Relaxed structures from a DFT study of Si on B's site at the coherent twin boundary on (111) in BAs (F-43m); a rotation twin

They can include metastable forms, forms that only their symmetry keeps from distorting, and reference structures, such as a clean host or a free molecule. Many lattices were held, and may come from another functional. Learned potentials proposed many of the starting structures, and made any amorphous part.

A periodic cell with the fault and a point defect at one site (144 As, 143 B and 1 Si atoms, charge +1), relaxed in r2SCAN:
288
Lattice="10.1538 -5.8623 0 0 11.7246 0 0 0 33.2042" pbc="T T T"
As 5.071 -2.928 2.032
As 8.46 -2.931 2.036
As 0 0 2.041
As 3.386 0 2.037
As 6.769 0 2.04
As 1.694 2.932 2.036
As 5.082 2.934 2.032
As 8.461 2.929 2.036
As 0 5.856 2.032
As 3.385 5.862 2.04
As 6.768 5.863 2.037
As 1.692 8.791 2.036
B 6.762 -3.904 2.716
B 1.693 -0.978 2.728
B 5.076 -0.976 2.73
B 8.461 -0.979 2.73
B 0 1.955 2.728
B 3.393 1.958 2.716
B 6.771 1.954 2.73
B 1.693 4.884 2.73
B 5.078 4.886 2.73
B 8.461 4.884 2.728
B 0 7.807 2.716
B 3.384 7.816 2.73
As 6.75 -3.897 4.779
As 1.699 -0.981 4.8
As 5.076 -0.974 4.803
As 8.459 -0.979 4.803
As 0 1.962 4.8
As 3.404 1.965 4.779
As 6.772 1.953 4.803
As 1.694 4.883 4.803
As 5.077 4.888 4.803
As 8.454 4.881 4.8
As 0 7.794 4.779
As 3.382 7.816 4.803
B 8.441 -4.873 5.453
B 3.388 -1.956 5.499
B 6.766 -1.95 5.497
B 1.713 0.989 5.453
B 5.082 0.978 5.497
B 8.46 0.972 5.497
B 0 3.912 5.499
B 3.388 3.912 5.497
B 6.766 3.906 5.499
B 1.694 6.835 5.497
B 5.072 6.84 5.497
B 0 9.747 5.454
As 8.296 -4.79 7.509
As 1.857 1.073 7.509
As 0 9.58 7.509
As 3.387 -1.955 7.572
As 6.749 -1.932 7.574
As 8.453 0.949 7.573
As 5.105 0.984 7.573
As 0 3.911 7.572
As 3.405 3.93 7.574
As 6.766 3.907 7.572
As 1.7 6.811 7.573
As 5.048 6.847 7.573
B 5.073 -2.929 8.276
B 8.438 -2.885 8.278
Si 0 0 8.28
B 3.436 -0.002 8.278
B 6.769 0 8.278
B 5.08 2.934 8.276
B 8.434 2.889 8.279
B 1.715 2.977 8.278
B 0 5.859 8.276
B 3.384 5.863 8.278
B 6.718 5.86 8.279
B 1.72 8.751 8.278
As 5.076 -2.93 10.371
As 8.457 -2.924 10.377
As 3.393 0.001 10.377
As 6.769 0.001 10.374
As 1.697 2.939 10.377
As 5.077 2.932 10.371
As 8.458 2.924 10.377
As 0 5.863 10.371
As 3.384 5.863 10.374
As 6.761 5.864 10.377
As 1.696 8.787 10.377
As 0 0.001 10.575
B 8.429 -4.866 11.108
B 3.386 -1.954 11.069
B 6.764 -1.952 11.073
B 1.724 0.996 11.108
B 5.08 0.981 11.073
B 8.462 0.973 11.074
B 0 3.911 11.069
B 3.388 3.911 11.074
B 6.767 3.908 11.069
B 1.691 6.835 11.074
B 5.073 6.843 11.073
B 0 9.734 11.108
As 3.385 -1.953 13.142
As 6.766 -1.951 13.144
As 5.079 0.979 13.144
As 8.461 0.975 13.145
As 0 3.91 13.142
As 3.387 3.911 13.145
As 6.768 3.909 13.142
As 1.692 6.837 13.145
As 5.074 6.842 13.144
As 8.446 -4.875 13.172
As 1.708 0.987 13.172
As 0 9.754 13.172
B 6.757 -3.9 13.846
B 1.695 -0.978 13.838
B 5.076 -0.974 13.832
B 8.46 -0.978 13.832
B 0 1.959 13.838
B 3.396 1.962 13.846
B 6.77 1.955 13.832
B 1.693 4.885 13.832
B 5.077 4.888 13.832
B 8.457 4.884 13.838
B -0.001 7.804 13.846
B 3.382 7.817 13.832
As 6.764 -3.904 15.913
As 1.693 -0.977 15.91
As 5.076 -0.975 15.905
As 8.461 -0.977 15.905
As 0 1.957 15.909
As 3.389 1.958 15.913
As 6.769 1.956 15.905
As 1.692 4.886 15.905
As 5.077 4.887 15.905
As 8.459 4.885 15.909
As 0 7.812 15.913
As 3.383 7.818 15.905
B 5.073 -2.928 16.597
B 8.459 -2.929 16.596
B -0.001 0.001 16.594
B 3.385 0.002 16.596
B 6.769 0.001 16.592
B 1.693 2.933 16.596
B 5.08 2.934 16.597
B 8.461 2.93 16.596
B -0.001 5.859 16.597
B 3.384 5.863 16.592
B 6.767 5.864 16.596
B 1.692 8.793 16.596
As 5.075 -2.929 18.667
As 8.461 -2.93 18.667
As -0.001 0.001 18.666
As 3.384 0.001 18.667
As 6.769 0.001 18.665
As 1.692 2.933 18.667
As 5.078 2.933 18.667
As 8.461 2.932 18.667
As -0.001 5.862 18.667
As 3.384 5.863 18.665
As 6.768 5.863 18.667
As 1.692 8.794 18.667
B 8.461 -4.884 19.353
B 3.383 -1.953 19.355
B 6.768 -1.953 19.354
B 1.692 0.978 19.353
B 5.077 0.978 19.354
B 8.461 0.977 19.354
B -0.001 3.909 19.355
B 3.384 3.91 19.354
B 6.769 3.909 19.355
B 1.692 6.84 19.354
B 5.076 6.841 19.354
B -0.001 9.771 19.353
As 8.461 -4.885 21.425
As 3.384 -1.953 21.425
As 6.769 -1.953 21.425
As 1.692 0.978 21.425
As 5.077 0.978 21.424
As 8.461 0.977 21.425
As 0 3.908 21.425
As 3.385 3.909 21.425
As 6.769 3.909 21.425
As 1.692 6.84 21.424
As 5.076 6.84 21.425
As 0 9.771 21.425
B 6.769 -3.908 22.112
B 1.692 -0.977 22.112
B 5.076 -0.977 22.112
B 8.461 -0.977 22.112
B -0.001 1.955 22.112
B 3.384 1.955 22.112
B 6.769 1.955 22.112
B 1.692 4.886 22.112
B 5.077 4.886 22.112
B 8.461 4.886 22.112
B 0 7.817 22.112
B 3.384 7.817 22.112
As 6.769 -3.908 24.182
As 1.692 -0.977 24.181
As 5.077 -0.977 24.182
As 8.461 -0.977 24.182
As 0 1.954 24.181
As 3.385 1.954 24.182
As 6.769 1.954 24.182
As 1.692 4.885 24.182
As 5.077 4.885 24.182
As 8.462 4.885 24.181
As 0 7.816 24.182
As 3.385 7.816 24.182
B 5.077 -2.931 24.871
B 8.461 -2.931 24.871
B 0 0 24.871
B 3.384 0 24.871
B 6.769 0 24.871
B 1.692 2.931 24.871
B 5.077 2.931 24.871
B 8.461 2.931 24.871
B 0 5.862 24.871
B 3.384 5.862 24.871
B 6.769 5.862 24.871
B 1.692 8.794 24.871
As 5.077 -2.932 26.963
As 8.462 -2.932 26.963
As 0 -0.001 26.962
As 3.385 -0.001 26.962
As 6.769 -0.001 26.962
As 1.692 2.931 26.962
As 5.077 2.931 26.963
As 8.461 2.931 26.963
As 0 5.862 26.963
As 3.385 5.862 26.962
As 6.769 5.862 26.963
As 1.692 8.793 26.962
B 6.769 -3.909 27.656
B 1.692 -0.977 27.656
B 5.077 -0.977 27.656
B 8.462 -0.977 27.656
B 0 1.953 27.656
B 3.385 1.954 27.656
B 6.769 1.954 27.656
B 1.693 4.885 27.656
B 5.077 4.885 27.656
B 8.462 4.885 27.656
B 0 7.816 27.656
B 3.385 7.816 27.656
As 6.769 -3.909 29.723
As 1.692 -0.978 29.722
As 5.077 -0.978 29.723
As 8.462 -0.978 29.723
As 0 1.953 29.723
As 3.385 1.953 29.723
As 6.769 1.953 29.723
As 1.692 4.884 29.723
As 5.077 4.885 29.723
As 8.462 4.885 29.722
As 0 7.816 29.723
As 3.384 7.816 29.723
B 8.462 -4.886 30.412
B 3.384 -1.954 30.41
B 6.769 -1.955 30.412
B 1.692 0.976 30.412
B 5.077 0.976 30.412
B 8.462 0.976 30.412
B 0 3.907 30.41
B 3.385 3.908 30.412
B 6.77 3.908 30.41
B 1.693 6.839 30.412
B 5.077 6.839 30.412
B 0 9.77 30.412
As 8.462 -4.886 32.482
As 3.384 -1.954 32.479
As 6.769 -1.954 32.482
As 1.692 0.976 32.482
As 5.077 0.977 32.482
As 8.461 0.976 32.482
As 0 3.906 32.479
As 3.385 3.908 32.482
As 6.77 3.908 32.479
As 1.692 6.838 32.482
As 5.076 6.839 32.482
As 0 9.77 32.482
B 5.075 -2.93 33.168
B 8.462 -2.932 33.17
B 0 -0.001 33.173
B 3.385 -0.001 33.17
B 6.769 -0.001 33.173
B 1.692 2.931 33.17
B 5.08 2.932 33.168
B 8.462 2.931 33.17
B 0 5.859 33.168
B 3.385 5.862 33.173
B 6.769 5.862 33.17
B 1.693 8.793 33.17

A periodic cell with the fault and a point defect at one site (144 As, 143 B and 1 Si atoms, charge +1), relaxed in r2SCAN:
288
Lattice="10.1538 -5.8623 0 0 11.7246 0 0 0 33.2042" pbc="T T T"
As 5.076 -2.931 2.04
As 8.461 -2.931 2.042
As 0 0 2.042
As 3.384 0 2.042
As 6.768 0.001 2.04
As 1.692 2.931 2.042
As 5.077 2.931 2.043
As 8.462 2.931 2.04
As -0.001 5.861 2.04
As 3.385 5.861 2.04
As 6.769 5.863 2.04
As 1.692 8.793 2.042
B 6.768 -3.907 2.729
B 1.692 -0.976 2.733
B 5.077 -0.977 2.731
B 8.46 -0.976 2.729
B 0.001 1.954 2.733
B 3.384 1.954 2.733
B 6.771 1.955 2.729
B 1.692 4.886 2.73
B 5.078 4.886 2.73
B 8.461 4.885 2.73
B 0 7.815 2.729
B 3.385 7.815 2.729
As 6.766 -3.906 4.799
As 10.152 -3.908 4.804
As 5.078 -0.978 4.801
As 8.458 -0.975 4.799
As 3.386 1.955 4.804
As 6.772 1.956 4.799
As 1.692 4.886 4.801
As 5.08 4.887 4.799
As 8.46 4.884 4.8
As 0 7.812 4.799
As 3.384 7.813 4.799
As 1.692 10.746 4.804
B 6.769 -1.954 5.494
B 10.15 -1.95 5.485
B 1.692 0.977 5.498
B 5.082 0.979 5.485
B 8.462 0.977 5.492
B 3.389 3.912 5.485
B 6.769 3.908 5.494
B 10.152 3.903 5.485
B 1.692 6.839 5.494
B 5.077 6.839 5.492
B 8.456 6.841 5.485
B 3.386 9.765 5.485
As 6.77 -1.955 7.566
As 10.143 -1.943 7.551
As 1.692 0.977 7.575
As 5.092 0.981 7.551
As 8.461 0.977 7.563
As 3.395 3.919 7.551
As 6.769 3.908 7.566
As 10.149 3.893 7.551
As 1.692 6.84 7.566
As 5.077 6.839 7.563
As 8.446 6.843 7.551
As 3.389 9.756 7.551
B 3.408 -0.014 8.217
B 1.692 2.958 8.218
B 10.13 5.849 8.217
B 8.463 -2.932 8.258
B 6.775 -0.001 8.262
B 10.152 0.006 8.263
B 5.076 2.931 8.258
B 8.458 2.926 8.263
B 3.387 5.868 8.263
B 6.763 5.861 8.263
B 1.692 8.795 8.258
B 5.081 8.789 8.263
As 3.551 -0.096 10.294
As 1.692 3.123 10.294
As 9.988 5.767 10.294
As 8.459 -2.93 10.354
As 6.798 -0.005 10.361
As 10.144 0.027 10.361
As 5.079 2.933 10.354
As 8.443 2.908 10.361
As 3.395 5.89 10.361
As 6.74 5.857 10.361
As 1.692 8.791 10.354
As 5.096 8.771 10.361
B 6.772 -1.956 11.065
B 10.123 -1.913 11.069
Si 1.692 0.977 11.064
B 5.128 0.983 11.069
B 8.461 0.977 11.071
B 3.415 3.95 11.069
B 6.766 3.906 11.065
B 10.133 3.861 11.069
B 1.692 6.843 11.065
B 5.077 6.839 11.071
B 8.41 6.845 11.069
B 3.405 9.723 11.069
As 3.392 -1.959 13.143
As 6.772 -1.956 13.136
As 5.085 0.973 13.143
As 8.461 0.977 13.141
As -0.001 3.917 13.143
As 3.385 3.918 13.142
As 6.766 3.907 13.136
As 10.146 3.903 13.142
As 1.692 6.843 13.136
As 5.077 6.84 13.141
As 8.453 6.836 13.142
As 1.692 0.977 13.342
B 6.766 -3.907 13.834
B 5.081 -0.98 13.832
B 8.458 -0.975 13.834
B 6.771 1.956 13.834
B 1.692 4.891 13.832
B 5.079 4.887 13.834
B 8.457 4.883 13.832
B 0 7.813 13.834
B 3.384 7.813 13.834
B 10.12 -3.889 13.869
B 3.417 1.973 13.869
B 1.692 10.709 13.869
As 6.767 -3.907 15.908
As 10.137 -3.899 15.935
As 5.078 -0.978 15.906
As 8.459 -0.975 15.908
As 3.4 1.964 15.935
As 6.771 1.955 15.908
As 1.692 4.888 15.906
As 5.078 4.887 15.908
As 8.459 4.884 15.906
As -0.001 7.814 15.908
As 3.384 7.814 15.908
As 1.692 10.729 15.935
B 8.449 -2.924 16.61
B 3.388 -0.002 16.601
B 6.768 0.002 16.596
B 10.152 -0.001 16.596
B 1.691 2.936 16.601
B 5.088 2.938 16.61
B 8.462 2.931 16.596
B 3.385 5.862 16.596
B 6.769 5.864 16.596
B 10.149 5.86 16.6
B 1.692 8.78 16.61
B 5.075 8.793 16.596
As 5.076 -2.931 18.669
As 8.456 -2.928 18.677
As 3.385 0 18.672
As 6.768 0.001 18.669
As 1.692 2.933 18.672
As 5.081 2.934 18.677
As 8.461 2.932 18.669
As -0.001 5.862 18.669
As 3.384 5.862 18.669
As 6.769 5.863 18.669
As 10.152 5.862 18.672
As 1.692 8.788 18.677
B 8.459 -4.884 19.359
B 6.765 -1.952 19.361
B 10.152 -1.953 19.359
B 1.691 0.977 19.357
B 5.077 0.978 19.359
B 8.461 0.977 19.356
B 3.385 3.91 19.359
B 6.772 3.911 19.361
B 10.153 3.907 19.359
B 1.691 6.836 19.361
B 5.076 6.84 19.356
B 3.384 9.769 19.359
As 8.46 -4.885 21.43
As 3.384 -1.954 21.43
As 6.767 -1.953 21.43
As 1.692 0.977 21.429
As 5.077 0.977 21.43
As 8.461 0.977 21.428
As -0.001 3.909 21.43
As 3.384 3.909 21.43
As 6.77 3.91 21.431
As 1.692 6.838 21.431
As 5.076 6.84 21.428
As -0.001 9.771 21.43
B 6.768 -3.908 22.116
B 1.691 -0.977 22.116
B 5.076 -0.976 22.118
B 8.46 -0.976 22.116
B -0.001 1.954 22.116
B 3.384 1.955 22.116
B 6.769 1.955 22.116
B 1.691 4.885 22.118
B 5.077 4.886 22.116
B 8.461 4.886 22.118
B -0.001 7.816 22.116
B 3.384 7.816 22.116
As 6.769 -3.908 24.186
As 1.692 -0.976 24.186
As 5.076 -0.977 24.187
As 8.461 -0.977 24.186
As 0 1.954 24.186
As 3.384 1.954 24.186
As 6.769 1.954 24.186
As 1.692 4.885 24.187
As 5.076 4.886 24.186
As 8.461 4.886 24.187
As -0.001 7.817 24.185
As 3.384 7.817 24.186
B 5.076 -2.931 24.875
B 8.461 -2.931 24.874
B -0.001 0 24.875
B 3.384 0 24.875
B 6.769 0 24.875
B 1.692 2.931 24.875
B 5.076 2.931 24.874
B 8.461 2.931 24.875
B -0.001 5.863 24.875
B 3.384 5.863 24.875
B 6.768 5.863 24.875
B 1.692 8.794 24.874
As 5.076 -2.931 26.967
As 8.461 -2.931 26.966
As -0.001 0 26.967
As 3.384 0 26.967
As 6.769 0 26.967
As 1.692 2.931 26.967
As 5.076 2.931 26.966
As 8.461 2.931 26.967
As -0.001 5.862 26.967
As 3.384 5.862 26.967
As 6.769 5.862 26.967
As 1.692 8.794 26.966
B 6.769 -3.908 27.66
B 1.692 -0.977 27.66
B 5.077 -0.977 27.66
B 8.461 -0.977 27.66
B 0 1.954 27.66
B 3.384 1.954 27.66
B 6.769 1.954 27.66
B 1.692 4.886 27.66
B 5.076 4.885 27.66
B 8.461 4.885 27.66
B 0 7.817 27.66
B 3.384 7.817 27.66
As 6.769 -3.908 29.727
As 1.692 -0.977 29.727
As 5.076 -0.977 29.727
As 8.461 -0.977 29.727
As -0.001 1.954 29.727
As 3.384 1.954 29.727
As 6.768 1.954 29.727
As 1.692 4.885 29.727
As 5.076 4.885 29.727
As 8.461 4.885 29.727
As -0.001 7.817 29.727
As 3.384 7.816 29.727
B 8.461 -4.885 30.416
B 3.384 -1.954 30.416
B 6.769 -1.954 30.416
B 1.692 0.977 30.416
B 5.076 0.977 30.416
B 8.461 0.977 30.415
B 0 3.908 30.416
B 3.384 3.908 30.416
B 6.769 3.908 30.416
B 1.692 6.84 30.416
B 5.077 6.839 30.415
B 0 9.771 30.416
As 8.461 -4.885 32.486
As 3.384 -1.954 32.486
As 6.769 -1.954 32.486
As 1.692 0.977 32.486
As 5.076 0.977 32.486
As 8.461 0.977 32.485
As -0.001 3.908 32.486
As 3.384 3.908 32.486
As 6.768 3.908 32.486
As 1.692 6.84 32.486
As 5.076 6.839 32.485
As 0 9.771 32.486
B 5.076 -2.931 33.174
B 8.462 -2.931 33.176
B 0 0 33.176
B 3.384 0 33.176
B 6.769 0 33.174
B 1.692 2.931 33.176
B 5.076 2.931 33.176
B 8.462 2.931 33.174
B 0 5.862 33.174
B 3.384 5.862 33.174
B 6.769 5.863 33.174
B 1.692 8.794 33.176

A periodic cell with the fault and a point defect at one site (144 As, 143 B and 1 Si atoms, charge +1), relaxed in r2SCAN:
288
Lattice="10.1538 -5.8623 0 0 11.7246 0 0 0 33.2042" pbc="T T T"
As 8.442 -2.92 2.016
As 3.392 -0.005 2.037
As 6.768 0.002 2.04
As 10.152 -0.002 2.04
As 1.692 2.939 2.037
As 5.096 2.942 2.016
As 8.464 2.93 2.04
As 3.386 5.86 2.04
As 6.769 5.865 2.04
As 10.146 5.858 2.037
As 1.692 8.77 2.016
As 5.074 8.792 2.04
B 10.133 -3.896 2.69
B 5.08 -0.979 2.736
B 8.459 -0.973 2.735
B 10.152 1.95 2.735
B 3.406 1.966 2.69
B 6.774 1.955 2.735
B 1.692 4.889 2.736
B 5.08 4.889 2.735
B 8.458 4.883 2.736
B 3.386 7.812 2.735
B 6.764 7.817 2.735
B 1.692 10.722 2.69
As 9.989 -3.814 4.746
As 3.548 2.049 4.746
As 1.692 10.558 4.746
As 5.08 -0.979 4.809
As 8.442 -0.957 4.812
As 10.145 1.927 4.812
As 6.796 1.96 4.812
As 1.692 4.889 4.809
As 5.096 4.906 4.812
As 8.458 4.883 4.809
As 3.393 7.789 4.812
As 6.741 7.823 4.812
B 6.767 -1.953 5.514
B 10.133 -1.908 5.516
Si 1.692 0.977 5.513
B 5.127 0.972 5.516
B 8.461 0.977 5.514
B 6.772 3.909 5.514
B 10.124 3.867 5.516
B 3.406 3.954 5.516
B 1.692 6.836 5.514
B 5.077 6.839 5.514
B 8.411 6.834 5.516
B 3.414 9.729 5.516
As 8.454 -4.881 7.592
As 6.766 -1.953 7.587
As 10.146 -1.95 7.592
As 5.084 0.981 7.592
As 8.461 0.977 7.587
As 3.392 3.912 7.592
As 6.772 3.91 7.587
As 1.692 6.836 7.587
As 5.077 6.839 7.587
As 0 9.762 7.592
As 3.384 9.761 7.592
As 1.692 0.977 7.788
B 8.457 -2.929 8.285
B 3.416 -0.019 8.319
B 6.772 -0.001 8.283
B 10.153 0.003 8.283
B 5.081 2.933 8.285
B 8.46 2.929 8.283
B 1.692 2.968 8.32
B 10.122 5.844 8.32
B 3.386 5.865 8.283
B 6.766 5.862 8.283
B 1.692 8.788 8.285
B 5.079 8.791 8.283
As 5.079 -2.933 10.379
As 8.461 -2.931 10.38
As 3.4 -0.009 10.407
As 6.772 -0.001 10.378
As 1.692 2.948 10.407
As 5.077 2.931 10.38
As 8.459 2.929 10.379
As -0.001 5.865 10.379
As 3.385 5.865 10.379
As 6.766 5.862 10.379
As 10.139 5.853 10.407
As 1.692 8.793 10.38
B 6.769 -1.954 11.073
B 10.147 -1.948 11.082
B 1.692 0.977 11.077
B 5.086 0.979 11.082
B 8.461 0.977 11.072
B 3.391 3.915 11.082
B 6.769 3.908 11.073
B 10.151 3.899 11.082
B 1.692 6.839 11.073
B 5.077 6.839 11.072
B 8.452 6.841 11.082
B 3.387 9.761 11.082
As 8.458 -4.884 13.148
As 6.769 -1.954 13.143
As 10.15 -1.952 13.148
As 1.692 0.977 13.147
As 5.081 0.979 13.148
As 8.461 0.977 13.142
As 3.388 3.911 13.148
As 6.77 3.909 13.143
As 1.692 6.838 13.143
As 5.077 6.839 13.142
As 0 9.766 13.148
As 3.385 9.766 13.148
B 6.767 -3.907 13.833
B 10.152 -3.908 13.831
B 5.077 -0.977 13.831
B 8.459 -0.976 13.833
B 3.386 1.955 13.831
B 6.772 1.955 13.833
B 1.692 4.885 13.831
B 5.079 4.887 13.833
B 8.461 4.885 13.831
B 0 7.813 13.833
B 3.384 7.813 13.833
B 1.692 10.745 13.831
As 6.768 -3.908 15.903
As 1.692 -0.978 15.902
As 5.077 -0.977 15.902
As 8.46 -0.977 15.903
As 0 1.954 15.903
As 3.385 1.954 15.902
As 6.77 1.955 15.903
As 1.692 4.885 15.902
As 5.078 4.886 15.903
As 8.462 4.885 15.902
As 0 7.815 15.903
As 3.385 7.815 15.903
B 5.076 -2.931 16.591
B 8.461 -2.931 16.59
B 0 0 16.589
B 3.385 0 16.589
B 6.769 0 16.591
B 1.692 2.931 16.589
B 5.077 2.931 16.59
B 8.462 2.931 16.591
B 0 5.861 16.591
B 3.385 5.861 16.591
B 6.77 5.863 16.591
B 1.692 8.792 16.59
As 5.077 -2.931 18.661
As 8.462 -2.931 18.66
As 0 0 18.661
As 3.385 0 18.66
As 6.769 0 18.661
As 1.692 2.931 18.661
As 5.077 2.931 18.66
As 8.462 2.931 18.662
As 0 5.862 18.661
As 3.385 5.862 18.661
As 6.77 5.862 18.661
As 1.692 8.793 18.66
B 8.462 -4.886 19.349
B 3.384 -1.954 19.349
B 6.769 -1.955 19.349
B 1.692 0.977 19.348
B 5.077 0.977 19.349
B 8.461 0.977 19.349
B 0 3.908 19.349
B 3.385 3.908 19.349
B 6.769 3.908 19.349
B 1.692 6.839 19.349
B 5.077 6.839 19.349
B 0 9.77 19.349
As 8.462 -4.886 21.419
As 3.385 -1.954 21.419
As 6.769 -1.954 21.419
As 1.692 0.977 21.419
As 5.077 0.977 21.419
As 8.462 0.977 21.42
As 0 3.908 21.419
As 3.385 3.908 21.419
As 6.769 3.908 21.419
As 1.692 6.839 21.419
As 5.077 6.839 21.42
As 0 9.77 21.419
B 6.769 -3.908 22.107
B 1.692 -0.978 22.107
B 5.077 -0.977 22.107
B 8.461 -0.978 22.107
B 0 1.954 22.107
B 3.385 1.954 22.107
B 6.769 1.954 22.107
B 1.692 4.885 22.107
B 5.077 4.885 22.107
B 8.461 4.885 22.107
B 0 7.816 22.107
B 3.384 7.816 22.107
As 6.769 -3.908 24.177
As 1.692 -0.978 24.176
As 5.077 -0.977 24.176
As 8.462 -0.977 24.177
As 0 1.954 24.176
As 3.385 1.954 24.176
As 6.769 1.954 24.177
As 1.692 4.885 24.176
As 5.077 4.885 24.177
As 8.462 4.885 24.176
As 0 7.816 24.177
As 3.384 7.816 24.177
B 5.077 -2.932 24.866
B 8.461 -2.931 24.867
B 0 0 24.866
B 3.384 0 24.866
B 6.769 0 24.866
B 1.692 2.931 24.866
B 5.077 2.931 24.867
B 8.461 2.931 24.866
B 0 5.862 24.866
B 3.385 5.862 24.866
B 6.769 5.862 24.866
B 1.692 8.793 24.867
As 5.077 -2.932 26.958
As 8.461 -2.932 26.959
As 0.001 0 26.957
As 3.384 0 26.957
As 6.769 0 26.958
As 1.692 2.93 26.957
As 5.077 2.931 26.959
As 8.462 2.931 26.958
As 0 5.862 26.958
As 3.385 5.862 26.958
As 6.769 5.862 26.958
As 1.692 8.793 26.959
B 6.769 -3.908 27.653
B 1.692 -0.977 27.653
B 5.076 -0.977 27.65
B 8.461 -0.977 27.653
B 0 1.954 27.653
B 3.384 1.954 27.653
B 6.77 1.954 27.653
B 1.692 4.884 27.65
B 5.077 4.885 27.653
B 8.462 4.886 27.65
B 0 7.816 27.653
B 3.385 7.816 27.653
As 6.768 -3.908 29.719
As 1.692 -0.977 29.72
As 5.075 -0.977 29.716
As 8.461 -0.977 29.719
As 0 1.954 29.72
As 3.384 1.954 29.72
As 6.77 1.954 29.72
As 1.692 4.883 29.716
As 5.077 4.885 29.72
As 8.463 4.886 29.716
As 0 7.816 29.72
As 3.384 7.816 29.72
B 8.461 -4.886 30.408
B 3.385 -1.954 30.408
B 6.766 -1.953 30.405
B 1.692 0.977 30.41
B 5.077 0.977 30.408
B 8.462 0.977 30.41
B 0 3.908 30.408
B 3.384 3.908 30.408
B 6.772 3.91 30.405
B 1.692 6.836 30.405
B 5.077 6.839 30.41
B 0 9.771 30.408
As 8.459 -4.885 32.478
As 6.763 -1.951 32.473
As 10.152 -1.953 32.478
As 1.692 0.977 32.482
As 5.079 0.978 32.478
As 8.461 0.977 32.481
As 3.386 3.909 32.478
As 6.775 3.912 32.473
As 1.692 6.832 32.473
As 5.077 6.839 32.481
As -0.001 9.768 32.478
As 3.385 9.768 32.478
B 5.076 -2.931 33.172
B 8.453 -2.926 33.157
B 3.386 -0.001 33.169
B 6.769 0.001 33.172
B 1.692 2.932 33.169
B 5.085 2.936 33.156
B 8.462 2.931 33.172
B -0.001 5.861 33.172
B 3.385 5.861 33.171
B 6.77 5.863 33.171
B 10.153 5.861 33.169
B 1.692 8.783 33.156
